Relaxed point defects in Co21Al2B6 (Fm-3m)

Each is one defect in a periodic cell, named by the atoms that it adds and removes. Nearby atoms may have rearranged, and its site needn't be the most stable one. Unless it was free, the lattice is the bulk crystal's, which may come from another functional.

Mn in place of one Co atom (Al8B24Co83Mn, net moment 109.1 μB), relaxed in r2SCAN:
116
Lattice="0 0 -10.3853 10.3853 0 0 0 -10.3853 0" pbc="T T T"
Co 3.974 -9.168 -9.168
Co 6.411 -9.168 -9.168
Co 1.217 -6.411 -9.168
Co 9.168 -6.411 -9.168
Co 1.217 -3.974 -9.168
Co 9.168 -3.974 -9.168
Co 3.974 -1.217 -9.168
Co 6.411 -1.217 -9.168
Co 0 -8.586 -8.586
Co 5.193 -6.97 -8.608
Co 3.416 -5.193 -8.608
Co 6.97 -5.193 -8.608
Co 5.193 -3.416 -8.608
Co 0 -1.8 -8.586
Co 1.8 0 -8.586
Co 8.586 0 -8.586
B 0 -5.193 -8.051
B 5.193 0 -8.051
Al 2.595 -7.79 -7.79
Al 7.79 -7.79 -7.79
Al 2.595 -2.595 -7.79
Al 7.79 -2.595 -7.79
B 0 0 -7.564
B 5.193 -5.193 -7.521
Co 5.193 -8.608 -6.97
Co 0 -6.963 -6.963
Co 1.778 -5.193 -6.97
Co 8.608 -5.193 -6.97
Co 0 -3.422 -6.963
Co 5.193 -1.778 -6.97
Co 3.422 0 -6.963
Co 6.963 0 -6.963
Co 1.217 -9.168 -6.411
Co 9.168 -9.168 -6.411
Co 3.973 -6.412 -6.412
Co 6.412 -6.412 -6.412
Co 3.973 -3.973 -6.412
Co 6.412 -3.973 -6.412
Co 1.217 -1.217 -6.411
Co 9.168 -1.217 -6.411
Co 3.416 -8.608 -5.193
Co 6.97 -8.608 -5.193
B 0 -8.051 -5.193
B 5.193 -7.521 -5.193
Co 1.778 -6.97 -5.193
Co 8.608 -6.97 -5.193
Co 0 -5.193 -5.193
B 2.865 -5.193 -5.193
B 7.521 -5.193 -5.193
Co 1.778 -3.416 -5.193
Co 8.608 -3.416 -5.193
B 5.193 -2.865 -5.193
B 0 -2.334 -5.193
Co 3.416 -1.778 -5.193
Co 6.97 -1.778 -5.193
B 2.334 0 -5.193
Co 5.193 0 -5.193
B 8.051 0 -5.193
Co 1.217 -9.168 -3.974
Co 9.168 -9.168 -3.974
Co 3.973 -6.412 -3.973
Co 6.412 -6.412 -3.973
Co 3.973 -3.973 -3.973
Co 6.412 -3.973 -3.973
Co 1.217 -1.217 -3.974
Co 9.168 -1.217 -3.974
Co 5.193 -8.608 -3.416
Co 0 -6.963 -3.422
Co 1.778 -5.193 -3.416
Co 8.608 -5.193 -3.416
Co 0 -3.422 -3.422
Co 5.193 -1.778 -3.416
Co 3.422 0 -3.422
Co 6.963 0 -3.422
B 5.193 -5.193 -2.865
B 0 0 -2.821
Al 2.595 -7.79 -2.595
Al 7.79 -7.79 -2.595
Al 2.595 -2.595 -2.595
Al 7.79 -2.595 -2.595
B 0 -5.193 -2.334
B 5.193 0 -2.334
Co 0 -8.586 -1.8
Co 5.193 -6.97 -1.778
Co 3.416 -5.193 -1.778
Co 6.97 -5.193 -1.778
Co 5.193 -3.416 -1.778
Co 0 -1.8 -1.8
Co 1.8 0 -1.8
Co 8.586 0 -1.8
Co 3.974 -9.168 -1.217
Co 6.411 -9.168 -1.217
Co 1.217 -6.411 -1.217
Co 9.168 -6.411 -1.217
Co 1.217 -3.974 -1.217
Co 9.168 -3.974 -1.217
Co 3.974 -1.217 -1.217
Co 6.411 -1.217 -1.217
Co 1.8 -8.586 0
Co 8.586 -8.586 0
B 5.193 -8.051 0
B 0 -7.564 0
Co 3.422 -6.963 0
Co 6.963 -6.963 0
B 2.334 -5.193 0
Co 5.193 -5.193 0
B 8.051 -5.193 0
Co 3.422 -3.422 0
Co 6.963 -3.422 0
B 0 -2.821 0
B 5.193 -2.334 0
Co 1.8 -1.8 0
Co 8.586 -1.8 0
Mn 0 0 0
B 2.821 0 0
B 7.564 0 0

Mn in place of one Al atom (Al7B24Co84Mn, net moment 111.3 μB), relaxed in r2SCAN:
116
Lattice="0 0 -10.3853 10.3853 0 0 0 -10.3853 0" pbc="T T T"
Co 0.004 -10.381 -10.381
Co 1.779 -8.607 -10.382
Co 3.414 -6.971 -10.382
Co 5.188 -5.197 -10.381
Co 3.98 -9.172 -9.172
Co 6.413 -9.163 -9.163
Co 1.213 -6.405 -9.172
Co 9.165 -6.414 -9.163
Co 1.222 -3.973 -9.163
Co 9.165 -3.972 -9.165
Co 3.971 -1.22 -9.163
Co 6.413 -1.22 -9.165
Co 1.779 -10.382 -8.607
Co 0.004 -8.607 -8.607
Co 5.189 -6.971 -8.607
Co 3.414 -5.196 -8.607
Co 6.971 -5.192 -8.61
Co 5.194 -3.414 -8.61
Co -0.001 -1.779 -8.61
Co 8.606 -0.001 -8.61
B 10.38 -5.188 -8.05
B 5.198 -0.005 -8.05
Mn 2.596 -7.789 -7.789
Al 7.789 -7.789 -7.789
Al 2.596 -2.596 -7.789
Al 7.789 -2.596 -7.789
B 5.198 -5.188 -7.528
B 10.38 -0.005 -7.528
Co 3.414 -10.382 -6.971
Co 5.189 -8.607 -6.971
Co 0.004 -6.971 -6.971
Co 1.779 -5.196 -6.971
Co 8.606 -5.192 -6.968
Co -0.001 -3.414 -6.968
Co 5.194 -1.779 -6.968
Co 6.971 -0.001 -6.968
Co 1.213 -9.172 -6.405
Co 9.165 -9.163 -6.414
Co 3.98 -6.405 -6.405
Co 6.413 -6.414 -6.414
Co 3.971 -3.973 -6.414
Co 6.413 -3.972 -6.413
Co 1.222 -1.22 -6.414
Co 9.165 -1.22 -6.413
Co 5.188 -10.381 -5.197
Co 3.414 -8.607 -5.196
Co 6.971 -8.61 -5.192
B 10.38 -8.05 -5.188
B 5.198 -7.528 -5.188
Co 1.779 -6.971 -5.196
Co 8.606 -6.968 -5.192
Co 0.004 -5.197 -5.197
B 2.857 -5.188 -5.188
B 7.521 -5.192 -5.192
Co 1.776 -3.414 -5.192
Co 8.609 -3.417 -5.192
B 5.193 -2.864 -5.192
B -0.001 -2.329 -5.192
Co 3.417 -1.779 -5.192
Co 6.969 -1.776 -5.192
B 2.336 -0.005 -5.188
B 8.056 -0.001 -5.192
Co 1.222 -9.163 -3.973
Co 9.165 -9.165 -3.972
Co 3.971 -6.414 -3.973
Co 6.413 -6.413 -3.972
Co 3.973 -3.972 -3.972
Co 6.415 -3.971 -3.971
Co 1.22 -1.22 -3.972
Co 9.163 -1.222 -3.971
Co 5.194 -8.61 -3.414
Co -0.001 -6.968 -3.414
Co 1.776 -5.192 -3.414
Co 8.609 -5.192 -3.417
Co 0 -3.417 -3.417
Co 5.193 -1.776 -3.417
Co 3.417 -0.001 -3.414
Co 6.969 0 -3.417
B 5.193 -5.192 -2.864
B -0.001 -0.001 -2.864
Al 2.596 -7.789 -2.596
Al 7.789 -7.789 -2.596
Al 2.596 -2.596 -2.596
Al 7.789 -2.596 -2.596
B -0.001 -5.192 -2.329
B 5.193 -0.001 -2.329
Co -0.001 -8.61 -1.779
Co 5.194 -6.968 -1.779
Co 3.417 -5.192 -1.779
Co 6.969 -5.192 -1.776
Co 5.193 -3.417 -1.776
Co 0 -1.776 -1.776
Co 1.776 -0.001 -1.779
Co 8.609 0 -1.776
Co 3.971 -9.163 -1.22
Co 6.413 -9.165 -1.22
Co 1.222 -6.414 -1.22
Co 9.165 -6.413 -1.22
Co 1.22 -3.972 -1.22
Co 9.163 -3.971 -1.222
Co 3.973 -1.22 -1.22
Co 6.415 -1.222 -1.222
Co 8.606 -8.61 -0.001
B 5.198 -8.05 -0.005
B 10.38 -7.528 -0.005
Co 6.971 -6.968 -0.001
B 2.336 -5.188 -0.005
B 8.056 -5.192 -0.001
Co 3.417 -3.414 -0.001
Co 6.969 -3.417 0
B -0.001 -2.864 -0.001
B 5.193 -2.329 -0.001
Co 1.776 -1.779 -0.001
Co 8.609 -1.776 0
B 2.857 -0.005 -0.005
B 7.521 -0.001 -0.001

Mn in place of one B atom (Al8B23Co84Mn, net moment 109.5 μB), relaxed in r2SCAN:
116
Lattice="0 0 -10.3853 10.3853 0 0 0 -10.3853 0" pbc="T T T"
Co 0.119 -10.384 -10.384
B 5.223 -8.055 -10.384
B 10.333 -7.462 -10.384
Co 5.208 -5.191 -10.384
B 8.061 -5.191 -10.384
B 10.332 -2.924 -10.384
B 5.223 -2.33 -10.384
Co 6.444 -9.159 -9.16
Co 1.206 -6.391 -9.155
Co 9.151 -6.401 -9.154
Co 1.206 -3.991 -9.155
Co 9.152 -3.982 -9.154
Co 6.444 -1.224 -9.159
Co 4.026 -9.076 -9.077
Co 4.027 -1.307 -9.076
Co 0.001 -8.599 -8.599
Co 5.23 -6.944 -8.603
Co 3.425 -5.192 -8.615
Co 6.966 -5.191 -8.601
Co 5.23 -3.439 -8.603
Co 0.003 -1.783 -8.6
Co 8.633 0.001 -8.62
Co 1.695 -10.384 -8.476
B 5.223 -10.383 -8.055
B 10.373 -5.191 -8.028
Al 2.558 -7.752 -7.753
Al 7.798 -7.783 -7.783
Al 2.557 -2.631 -7.752
Al 7.799 -2.601 -7.784
B 10.332 -10.383 -7.461
B 5.188 -5.192 -7.492
Co 10.378 -6.963 -6.964
Co 1.784 -5.192 -6.967
Co 8.604 -5.192 -6.956
Co 10.378 -3.419 -6.964
Co 3.441 0.001 -6.958
Co 6.981 0.001 -6.967
Co 5.23 -8.602 -6.945
Co 5.231 -1.78 -6.944
Co 1.206 -9.155 -6.392
Co 9.151 -9.153 -6.401
Co 3.976 -6.41 -6.411
Co 6.42 -6.414 -6.415
Co 3.976 -3.973 -6.411
Co 6.42 -3.968 -6.415
Co 1.205 -1.228 -6.392
Co 9.151 -1.23 -6.401
B 2.327 -10.384 -5.192
Co 5.208 -10.383 -5.192
B 8.061 -10.383 -5.192
Co 3.425 -8.614 -5.192
Co 6.966 -8.6 -5.192
B 10.372 -8.028 -5.192
B 5.188 -7.492 -5.192
Co 1.784 -6.966 -5.192
Co 8.604 -6.956 -5.192
Co 0.018 -5.191 -5.192
B 2.87 -5.191 -5.192
B 7.51 -5.191 -5.192
Co 1.784 -3.416 -5.192
Co 8.604 -3.427 -5.192
B 5.187 -2.893 -5.192
B 10.372 -2.356 -5.192
Co 3.425 -1.768 -5.192
Co 6.965 -1.782 -5.192
Co 1.206 -9.155 -3.992
Co 9.151 -9.153 -3.983
Co 3.976 -6.411 -3.973
Co 6.42 -6.414 -3.969
Co 3.976 -3.973 -3.973
Co 6.42 -3.968 -3.969
Co 1.205 -1.228 -3.992
Co 9.151 -1.23 -3.982
Co 3.441 -10.384 -3.426
Co 6.982 -10.384 -3.416
Co 5.23 -8.602 -3.439
Co 10.378 -6.963 -3.42
Co 1.784 -5.192 -3.417
Co 8.604 -5.192 -3.427
Co 10.377 -3.419 -3.42
Co 5.231 -1.78 -3.44
B 10.332 -10.383 -2.924
B 5.188 -5.191 -2.893
Al 2.557 -7.752 -2.631
Al 7.798 -7.783 -2.601
Al 2.557 -2.631 -2.632
Al 7.798 -2.6 -2.6
B 10.372 -5.191 -2.356
B 5.223 -10.383 -2.329
Co 1.694 -10.384 -1.907
Co 0.002 -8.599 -1.784
Co 5.231 -6.944 -1.78
Co 3.425 -5.192 -1.769
Co 6.966 -5.191 -1.783
Co 5.23 -3.439 -1.78
Co 0.003 -1.783 -1.784
Co 8.633 0.001 -1.764
Co 4.026 -9.075 -1.308
Co 4.027 -1.308 -1.308
Co 6.444 -9.159 -1.224
Co 1.205 -6.391 -1.228
Co 9.151 -6.401 -1.23
Co 1.206 -3.991 -1.229
Co 9.151 -3.982 -1.23
Co 6.444 -1.224 -1.224
Mn 2.823 -10.384 0.001
B 7.533 -10.384 0.001
Co 8.633 -8.619 0
Co 1.695 -8.475 0.001
Co 3.441 -6.958 0.001
Co 6.982 -6.967 0.001
B 2.327 -5.191 0.001
Co 3.441 -3.425 0.001
Co 6.982 -3.416 0.001
Co 1.694 -1.907 0.001
Co 8.634 -1.763 0
